Relaxed surfaces of Ta7N9 (C2/m)

Miller indices refer to the conventional cell with roughly a = 9.7 Å, b = 4.2 Å, c = 9.2 Å, beta = 108.4°. A slab's termination, or an adsorbate's site, needn't be the most stable one. Unless it was free, the lattice is the bulk crystal's, which may come from another functional.

A (010) slab with OH added as an adsorbate (1 H, 36 N, 1 O and 28 Ta atoms), relaxed in RPBE with the first 32 atoms held:
66
Lattice="9.2222 0 0 -3.0879 9.2447 0 0 0 21.3642" pbc="T T F"
N 1.57 1.509 5.984
N 4.564 7.736 5.984
N 4.586 1.47 6.08
N 7.776 1.555 6.089
N -1.642 7.69 6.089
N 1.549 7.775 6.08
N 1.619 4.546 6.176
N -1.544 4.622 6.194
N 4.515 4.698 6.176
Ta 6.195 0.132 6.331
Ta 3.138 2.964 6.315
Ta -0.118 3.199 6.308
Ta 6.252 6.046 6.308
Ta 2.996 6.281 6.315
Ta -0.061 9.113 6.331
Ta 0 0 6.392
N 0 0 8.302
Ta 4.642 1.632 8.288
Ta 7.6 1.562 8.336
N -0.002 3.03 8.341
N 3.03 3.144 8.329
Ta 4.733 4.553 8.329
Ta 1.401 4.691 8.329
N 3.104 6.1 8.329
N 6.137 6.214 8.341
Ta 1.492 7.612 8.288
Ta -1.465 7.683 8.336
N 3.127 0.031 8.382
N 6.174 3.084 8.387
Ta -1.544 4.622 8.387
N -0.04 6.161 8.387
N 3.007 9.214 8.382
Ta 9.205 0.007 10.447
Ta 2.933 0.027 10.493
N 4.648 1.441 10.537
N 1.514 1.521 10.473
N 7.656 1.613 10.525
Ta 0.115 3.047 10.522
Ta 3.067 2.984 10.547
N 1.61 4.639 10.473
N 4.624 4.607 10.499
Ta 6.129 6.216 10.471
N 1.49 7.74 10.525
N 4.651 7.696 10.474
Ta 3.198 9.145 10.533
N -1.515 4.631 10.563
Ta 3.116 6.246 10.562
N -1.559 7.687 10.605
Ta 4.563 1.628 12.53
Ta 7.695 1.562 12.535
Ta 1.509 4.466 12.526
Ta -1.476 4.651 12.47
Ta 4.637 4.683 12.516
Ta 1.59 7.531 12.538
N 6.253 6.165 12.632
N 0.074 9.145 12.604
N 6.045 0.048 12.667
N 9.163 0.061 12.677
N -0.054 3.051 12.743
N 3.119 3.119 12.794
N 3.077 6.064 12.762
N 6.138 3.096 12.873
N 0.106 6.06 12.891
Ta -1.791 7.968 12.851
O -1.662 7.871 14.799
H -2.219 8.438 15.351

A (010) slab (36 N and 28 Ta atoms), relaxed in RPBE with the first 32 atoms held:
64
Lattice="9.2222 0 0 -3.0879 9.2447 0 0 0 21.3642" pbc="T T F"
N 1.57 1.509 5.984
N 4.564 7.736 5.984
N 4.586 1.47 6.08
N 7.776 1.555 6.089
N -1.642 7.69 6.089
N 1.549 7.775 6.08
N 1.619 4.546 6.176
N -1.544 4.622 6.194
N 4.515 4.698 6.176
Ta 6.195 0.132 6.331
Ta 3.138 2.964 6.315
Ta -0.118 3.199 6.308
Ta 6.252 6.046 6.308
Ta 2.996 6.281 6.315
Ta -0.061 9.113 6.331
Ta 0 0 6.392
N 0 0 8.302
Ta 4.642 1.632 8.288
Ta 7.6 1.562 8.336
N -0.002 3.03 8.341
N 3.03 3.144 8.329
Ta 4.733 4.553 8.329
Ta 1.401 4.691 8.329
N 3.104 6.1 8.329
N 6.137 6.214 8.341
Ta 1.492 7.612 8.288
Ta -1.465 7.683 8.336
N 3.127 0.031 8.382
N 6.174 3.084 8.387
Ta -1.544 4.622 8.387
N -0.04 6.161 8.387
N 3.007 9.214 8.382
Ta 0.002 -0.001 10.477
Ta 2.948 0.07 10.533
N 1.505 1.537 10.477
N 4.649 1.478 10.534
N 7.681 1.588 10.525
Ta 0.079 3.057 10.527
N 4.553 4.592 10.483
N 1.582 4.652 10.483
Ta 6.056 6.186 10.526
N -1.542 7.653 10.524
N 4.631 7.706 10.475
N 1.487 7.766 10.534
Ta 3.19 9.173 10.534
Ta 3.036 2.99 10.571
N -1.544 4.62 10.563
Ta 3.097 6.254 10.571
Ta 4.547 1.663 12.547
Ta 1.477 4.496 12.532
Ta -1.544 4.622 12.472
Ta 4.657 4.749 12.532
Ta 1.595 7.586 12.548
Ta 7.801 1.423 12.556
Ta -1.658 7.807 12.556
N 6.062 0.072 12.684
N -3.083 9.241 12.667
N 0.078 9.168 12.683
N -0.096 3.061 12.772
N 3.092 3.153 12.777
N 3.043 6.089 12.778
N 6.225 6.181 12.771
N 6.105 3.107 12.884
N 0.023 6.136 12.881
